Relaxed point defects in FeCo4 (I4/m)

Each is one defect in a periodic cell, named by the atoms that it adds and removes. Nearby atoms may have rearranged, and its site needn't be the most stable one. Unless it was free, the lattice is the bulk crystal's, which may come from another functional.

Ag in place of one Co atom (AgCo63Fe16, net moment 166.6 μB), relaxed in r2SCAN:
80
Lattice="6.2966 -6.2966 -5.6175 -6.2966 -6.2966 -5.6175 -6.2966 6.2966 -5.6175" pbc="T T T"
Co -3.772 -7.584 -14.028
Co -5.032 -3.782 -14.044
Co -1.882 -6.931 -12.637
Co -4.407 -5.665 -12.632
Co -6.932 -4.416 -12.632
Fe -3.144 -3.143 -12.631
Co -5.661 -1.879 -12.633
Co -1.249 -8.816 -11.234
Co -3.775 -7.565 -11.234
Fe -6.293 -6.296 -11.234
Fe -0.004 -6.288 -11.234
Co -2.509 -5.03 -11.234
Co -5.03 -3.781 -11.234
Co -7.56 -2.514 -11.234
Co -1.259 -2.507 -11.234
Co -10.068 -1.268 -11.234
Co -3.78 -1.261 -11.234
Co -0.71 -10.737 -9.771
Co 0.613 -8.103 -9.763
Co -1.882 -6.931 -9.831
Co -4.407 -5.665 -9.836
Co -6.932 -4.416 -9.835
Co -0.628 -4.404 -9.833
Fe -3.144 -3.143 -9.837
Co -5.661 -1.879 -9.835
Co 0.647 -1.88 -9.834
Co -8.177 -0.635 -9.829
Co -1.876 -0.633 -9.831
Co -10.674 0.564 -9.763
Co -4.417 0.637 -9.831
Co -1.268 -8.809 -8.414
Co -3.772 -7.584 -8.44
Co 2.519 -7.551 -8.415
Fe -0.006 -6.274 -8.413
Co -2.503 -5.032 -8.439
Co -5.032 -3.782 -8.424
Co 1.268 -3.78 -8.424
Co -7.565 -2.513 -8.436
Co -1.237 -2.503 -8.443
Co -3.777 -1.254 -8.435
Fe -6.303 0.023 -8.437
Fe 0.003 -0.004 -8.416
Co -8.799 1.265 -8.411
Co -2.535 1.255 -8.406
Co -5.028 2.517 -8.426
Co -4.378 -5.733 -7.087
Co -7.007 -4.44 -7.08
Fe -3.071 -3.119 -7.076
Co -5.683 -1.805 -7.088
Co -1.88 -6.932 -7.022
Co 4.421 -6.93 -7.019
Co 1.879 -5.659 -7.02
Co -0.632 -4.403 -7.017
Fe 3.152 -3.158 -7.016
Co 0.644 -1.883 -7.019
Co -1.881 -0.633 -7.017
Co -4.42 0.641 -7.016
Co -6.925 1.893 -7.017
Fe -3.147 3.144 -7.019
Co -5.649 4.416 -7.017
Fe -6.282 -6.283 -5.617
Fe 0.001 -6.294 -5.616
Co -2.516 -5.033 -5.616
Co 3.775 -5.044 -5.617
Ag -5.045 -3.774 -5.617
Co 1.268 -3.782 -5.617
Co -1.247 -2.504 -5.617
Co -3.792 -1.259 -5.617
Co -2.515 1.267 -5.616
Co -5.028 2.519 -5.616
Co -0.632 -4.403 -4.216
Fe 3.152 -3.158 -4.217
Fe -3.071 -3.119 -4.156
Co 0.644 -1.884 -4.214
Co -1.881 -0.633 -4.216
Co -4.42 0.641 -4.216
Fe -3.147 3.144 -4.214
Co -1.237 -2.503 -2.79
Fe 0.003 -0.004 -2.817
Co -2.535 1.255 -2.826
